Relaxed structures: Fm-3m SrCl2(110) on Pnma SrY2O4(001)

2 cells of SrCl2(110) on 2 of SrY2O4(001), with [001] along [010]; the film is strained by +1.9% and −2.2% in the plane and −0.2% along its normal. The learned potential PET-MAD placed the film on the substrate, for up to three pairs of terminations. DFT then relaxed up to 6 Å on each side of the interface, with the rest of the substrate held and the rest of the film rigid, and the same atoms of each slab alone.

The interface (32 Cl, 64 O, 32 Sr and 32 Y atoms), relaxed in r2SCAN+rVV10:
160
Lattice="6.8076 0 0 0 10.0304 0 0 0 56" pbc="T T F"
O 0.852 9.714 7.118
O 4.256 9.714 7.118
O 2.553 2.806 7.704
O 5.957 2.806 7.704
Sr 0.849 7.52 7.872
Sr 4.253 7.52 7.872
Y 2.554 0.623 8.046
Y 5.958 0.623 8.046
Y 0.851 3.994 8.257
Y 4.255 3.994 8.257
O 2.548 5.667 8.353
O 5.952 5.667 8.353
O 2.552 8.536 9.375
O 5.956 8.536 9.375
O 0.85 1.187 9.739
O 4.254 1.187 9.739
O 0.85 4.256 10.402
O 4.254 4.256 10.402
Y 2.552 5.8 10.8
Y 5.956 5.8 10.8
Y 0.851 9.237 10.81
Y 4.255 9.237 10.81
Sr 2.552 2.4 11.192
Sr 5.956 2.4 11.192
O 0.849 7.079 11.602
O 4.253 7.079 11.602
O 2.553 9.882 12.044
O 5.957 9.882 12.044
O 2.553 4.866 12.842
O 5.957 4.866 12.842
O 0.851 2.122 13.328
O 4.255 2.122 13.328
Sr 2.553 7.5 13.632
Sr 5.957 7.5 13.632
Y 2.553 0.778 14.086
Y 5.957 0.778 14.086
Y 0.851 4.243 14.1
Y 4.255 4.243 14.1
O 0.851 9.28 14.493
O 4.255 9.28 14.493
O 0.851 6.284 15.183
O 4.255 6.284 15.183
O 2.553 3.746 15.648
O 5.957 3.746 15.648
O 2.553 0.751 16.337
O 5.957 0.751 16.337
Y 2.553 5.788 16.73
Y 5.957 5.788 16.73
Y 0.851 9.252 16.744
Y 4.255 9.252 16.744
Sr 0.851 2.53 17.198
Sr 4.255 2.53 17.198
O 2.553 7.908 17.503
O 5.957 7.908 17.503
O 0.851 5.164 17.988
O 4.255 5.164 17.988
O 0.851 0.149 18.786
O 4.255 0.149 18.786
O 2.553 2.893 19.272
O 5.957 2.893 19.272
Sr 0.851 7.545 19.576
Sr 4.255 7.545 19.576
Y 2.553 0.772 20.045
Y 5.957 0.772 20.045
Y 0.851 4.237 20.03
Y 4.255 4.237 20.03
O 2.553 5.766 20.437
O 5.957 5.766 20.437
O 2.553 8.762 21.127
O 5.957 8.762 21.127
O 0.851 1.269 21.592
O 4.255 1.269 21.592
O 0.851 4.264 22.282
O 4.255 4.264 22.282
Y 2.553 5.794 22.689
Y 5.957 5.794 22.689
Y 0.851 9.258 22.674
Y 4.255 9.258 22.674
Sr 2.553 2.485 23.142
Sr 5.957 2.485 23.142
O 0.851 7.137 23.447
O 4.255 7.137 23.447
O 2.553 9.882 23.933
O 5.957 9.882 23.933
O 2.55 4.748 24.645
O 5.949 4.751 24.666
O 4.234 2.05 25.128
O 0.879 2.057 25.15
Sr 2.559 7.478 25.647
Sr 5.958 7.525 25.572
Y 5.959 0.817 25.867
Y 0.864 4.18 25.876
Y 4.23 4.159 25.899
Y 2.566 0.794 26.031
O 0.788 9.411 26.481
O 4.342 9.407 26.485
O 0.864 6.14 26.885
O 4.237 6.137 26.879
O 5.926 3.476 27.414
O 2.545 3.657 27.499
Y 5.938 5.72 28.326
O 2.577 0.761 28.371
Y 2.54 5.716 28.642
O 2.578 7.871 28.599
O 5.981 7.857 28.634
Y 0.886 9.158 28.661
Y 4.274 9.165 28.686
Sr 0.819 2.654 29.036
Sr 4.209 2.654 29.213
O 5.984 0.689 29.316
O 0.714 5.018 29.717
O 4.359 5.075 29.72
Cl 2.17 1.884 31.437
Cl 1.05 8.114 31.511
Cl 4.346 8.275 31.51
Sr 6.012 5.753 31.553
Sr 6.239 0.369 31.888
Cl 5.402 3.008 32.019
Cl 1.039 5.413 33.945
Sr 2.716 8.002 34.05
Sr 2.858 2.993 34.081
Cl 4.399 5.588 34.095
Cl 4.426 0.437 34.185
Cl 1.101 0.48 34.248
Sr 6.179 0.471 36.545
Cl 1.062 2.978 36.545
Cl 4.486 2.978 36.546
Sr 6.179 5.486 36.545
Cl 1.062 7.994 36.545
Cl 4.486 7.993 36.546
Cl 1.082 0.47 39.001
Cl 4.466 0.471 39.001
Sr 2.775 2.978 39.001
Cl 1.082 5.486 39.001
Cl 4.466 5.486 39.001
Sr 2.775 7.994 39.001
Sr 6.179 0.471 41.457
Cl 1.062 2.978 41.457
Cl 4.486 2.978 41.457
Sr 6.179 5.486 41.457
Cl 1.062 7.994 41.457
Cl 4.486 7.993 41.457
Cl 1.082 0.47 43.913
Cl 4.466 0.471 43.912
Sr 2.775 2.978 43.913
Cl 1.082 5.486 43.913
Cl 4.466 5.486 43.912
Sr 2.775 7.994 43.913
Cl 1.039 2.979 46.33
Cl 4.509 2.978 46.329
Cl 1.039 7.994 46.33
Cl 4.509 7.993 46.329
Sr 6.18 0.472 46.468
Sr 6.18 5.487 46.468
Sr 2.774 2.98 48.595
Sr 2.774 7.996 48.595
Cl 1.115 0.474 48.889
Cl 4.433 0.471 48.881
Cl 1.115 5.49 48.889
Cl 4.433 5.486 48.881

The strained slab of Fm-3m SrCl2(110) alone (32 Cl and 16 Sr atoms), relaxed in r2SCAN+rVV10:
48
Lattice="6.8076 0 0 0 10.0304 0 0 0 30.72" pbc="T T F"
Cl 1.016 2.973 6.707
Cl 4.507 2.976 6.701
Cl 1.016 7.988 6.707
Cl 4.507 7.991 6.701
Sr 6.166 0.467 6.994
Sr 6.166 5.483 6.994
Sr 2.764 2.974 9.12
Sr 2.764 7.989 9.12
Cl 1.094 0.465 9.259
Cl 4.431 0.466 9.259
Cl 1.094 5.48 9.259
Cl 4.431 5.481 9.259
Sr 6.166 0.465 11.676
Cl 1.049 2.973 11.675
Cl 4.473 2.972 11.676
Sr 6.166 5.481 11.676
Cl 1.049 7.988 11.675
Cl 4.473 7.988 11.676
Cl 1.069 0.465 14.132
Cl 4.453 0.465 14.131
Sr 2.762 2.973 14.132
Cl 1.069 5.48 14.132
Cl 4.453 5.48 14.131
Sr 2.762 7.988 14.132
Sr 6.166 0.465 16.587
Cl 1.049 2.973 16.587
Cl 4.473 2.972 16.588
Sr 6.166 5.481 16.587
Cl 1.049 7.988 16.587
Cl 4.473 7.988 16.588
Cl 1.069 0.465 19.044
Cl 4.453 0.465 19.043
Sr 2.762 2.973 19.043
Cl 1.069 5.48 19.044
Cl 4.453 5.48 19.043
Sr 2.762 7.988 19.043
Cl 1.026 2.974 21.46
Cl 4.497 2.972 21.459
Cl 1.026 7.989 21.46
Cl 4.497 7.988 21.459
Sr 6.167 0.466 21.599
Sr 6.167 5.482 21.599
Sr 2.761 2.975 23.725
Sr 2.761 7.99 23.725
Cl 1.103 0.469 24.019
Cl 4.42 0.465 24.012
Cl 1.103 5.484 24.019
Cl 4.42 5.48 24.012
